Relaxed point defects in Cs2Cu2SnO4 (C2/c)

Each is one defect in a periodic cell, named by the atoms that it adds and removes. Nearby atoms may have rearranged, and its site needn't be the most stable one. Unless it was free, the lattice is the bulk crystal's, which may come from another functional.

Sn in place of one O atom (Cs12Cu12O23Sn7, charge -2), loosely relaxed in r2SCAN:
54
Lattice="3.4465 0 -9.0985 -6.3528 -10.9817 -0.0967 -6.3528 10.9817 -0.0967" pbc="T T T"
Cu -8.074 1.063 -9.137
Cu -4.168 2.572 -9.138
Cu -1.592 4.905 -9.091
Cu 2.127 -0.915 -9.019
Sn -5.571 -4.305 -8.861
O -2.586 -1.411 -8.157
O -2.829 5.803 -8.033
O -5.147 3.436 -7.904
O -2.551 -8.848 -7.834
O 1.26 0.117 -7.819
Cs -1.451 -6.146 -7.604
Cs -1.489 1.162 -7.626
Cs -8.231 -2.571 -7.432
Sn -3.855 -2.747 -7.27
Sn -3.894 4.61 -6.908
Sn -3.772 -9.945 -6.754
Cs 0.171 -2.454 -6.157
O -2.364 -3.529 -6.12
Cs -6.135 0.997 -6.08
O -4.77 -1.524 -5.898
O -5.084 5.793 -5.856
O -2.614 3.617 -5.759
Cs -6.194 -6.349 -5.687
O -8.918 -0.085 -5.749
O -4.871 -8.83 -5.569
Cu -5.656 -2.72 -4.857
Cu -3.108 -4.488 -4.809
Cu -9.923 -1.041 -4.597
Cu -3.513 2.623 -4.559
Cu -5.944 4.756 -4.636
Cu 0.531 1.064 -4.382
O -6.541 -3.903 -3.798
O -3.815 -5.519 -3.527
O -4.401 1.557 -3.397
O -6.828 3.788 -3.398
Cs -3.084 6.254 -3.355
O -4.504 8.832 -3.414
Cs -3.125 -1.121 -3.308
O -0.445 0.109 -3.215
Cs -9.688 2.754 -2.893
Sn -5.261 -4.681 -2.449
Sn -5.524 2.774 -2.303
Sn -5.549 9.997 -2.212
Cs -7.81 -1.055 -1.726
O -5.728 -6.434 -1.577
Cs -7.808 6.249 -1.625
O -4.139 -3.382 -1.423
Cs -1.602 2.456 -1.37
O -10.617 0.113 -1.278
O -4.232 3.823 -1.253
O -6.664 1.586 -1.215
O -6.801 8.934 -1.124
Cu -7.096 -5.399 -0.756
Cu -5.054 -2.407 -0.211

Sn in place of one O atom (Cs12Cu12O23Sn7, charge -1, atomic moments summing to 0.5 μB), relaxed in r2SCAN:
54
Lattice="3.4465 0 -9.0985 -6.3528 -10.9817 -0.0967 -6.3528 10.9817 -0.0967" pbc="T T T"
Cu -8.081 1.076 -9.133
Cu -4.145 2.573 -9.135
Cu -1.621 4.871 -9.084
Cu 2.121 -0.899 -9.037
Sn -5.611 -4.257 -8.937
O -2.686 -1.431 -8.214
O -2.776 5.799 -7.985
O -5.117 3.44 -7.898
O -2.563 -8.82 -7.845
O 1.256 0.119 -7.827
Cs -1.393 -6.149 -7.634
Cs -1.511 1.117 -7.609
Cs -8.316 -2.503 -7.387
Sn -3.88 -2.739 -7.236
Sn -3.87 4.599 -6.886
Sn -3.786 -9.921 -6.768
Cs 0.187 -2.464 -6.151
O -2.377 -3.525 -6.133
Cs -6.148 1.02 -6.072
O -4.828 -1.553 -5.877
Cs -6.189 -6.306 -5.757
O -5.054 5.797 -5.845
O -8.942 -0.031 -5.723
O -2.586 3.618 -5.732
O -4.91 -8.806 -5.603
Cu -3.086 -4.524 -4.841
Cu -5.68 -2.742 -4.803
Cu -9.933 -1.015 -4.583
Cu -5.92 4.757 -4.631
Cu -3.494 2.612 -4.548
Cu 0.515 1.074 -4.409
O -6.538 -3.91 -3.705
O -3.755 -5.585 -3.565
O -4.376 1.551 -3.379
O -6.799 3.792 -3.391
Cs -3.081 6.257 -3.382
O -4.48 8.841 -3.389
Cs -3.122 -1.123 -3.294
O -0.447 0.113 -3.236
Cs -9.609 2.682 -2.953
Sn -5.161 -4.701 -2.495
Sn -5.506 2.768 -2.297
Sn -5.552 10.017 -2.219
Cs -7.828 -1.021 -1.737
O -5.773 -6.358 -1.581
Cs -7.763 6.258 -1.611
O -4.134 -3.421 -1.385
Cs -1.601 2.429 -1.407
O -10.62 0.105 -1.255
O -6.655 1.581 -1.217
O -4.224 3.821 -1.229
O -6.802 8.945 -1.135
Cu -7.144 -5.443 -0.714
Cu -5.136 -2.456 -0.231

Sn in place of one Cu atom (Cs12Cu11O24Sn7, charge +1), loosely relaxed in r2SCAN:
54
Lattice="3.4465 0 -9.0985 -6.3528 -10.9817 -0.0967 -6.3528 10.9817 -0.0967" pbc="T T T"
Cu -4.16 -4.686 -9.204
Cu -1.674 -2.628 -9.161
Cu -4.465 2.372 -9.157
Sn -7.051 0.971 -8.994
Cu -1.932 4.581 -8.99
O 1.395 0.132 -8.283
O -2.294 -8.964 -8.179
O -3.035 5.688 -8.089
O -5.063 -3.693 -8.002
O -2.533 -1.568 -7.967
O -5.289 3.243 -7.801
Cs -7.857 -2.836 -7.743
Cs -1.431 1.102 -7.686
Cs -1.478 -6.08 -7.628
Sn -3.662 -10.01 -7.146
Sn -3.757 -2.689 -6.894
Sn -4.037 4.5 -6.865
O -8.794 -0.245 -6.286
Cs 0.202 -2.502 -6.167
Cs -6.211 -6.275 -6.139
O -4.731 -8.826 -5.986
O -5.231 5.723 -5.88
O -2.511 -3.772 -5.787
O -4.858 -1.522 -5.743
O -2.66 3.642 -5.722
Cs -6.185 0.994 -5.487
Cu 0.69 0.945 -4.89
Cu -9.553 -0.986 -4.825
Cu -3.495 -4.735 -4.626
Cu -5.818 -2.603 -4.643
Cu -5.935 4.751 -4.529
Cu -3.499 2.689 -4.439
O -0.29 -0.24 -3.926
O -4.453 -5.808 -3.519
O -6.802 -3.564 -3.481
Cs -9.385 2.705 -3.513
O -10.215 -1.825 -3.358
Cs -3.077 -1.093 -3.173
O -4.311 1.602 -3.224
O -6.698 3.893 -3.152
Cs -3.159 6.24 -3.114
Sn -5.399 10.184 -2.59
Sn -5.545 -4.633 -2.37
Sn -5.535 2.685 -2.113
O -11.114 0.876 -1.805
Cs -7.831 6.376 -1.661
Cs -7.763 -1.248 -1.595
Cs -1.43 2.522 -1.49
O -6.749 -5.762 -1.284
O -4.236 -3.607 -1.287
O -6.896 1.5 -1.29
O -6.333 8.989 -1.326
O -4.284 3.478 -0.793
Cu -1.035 -0.946 -0.205
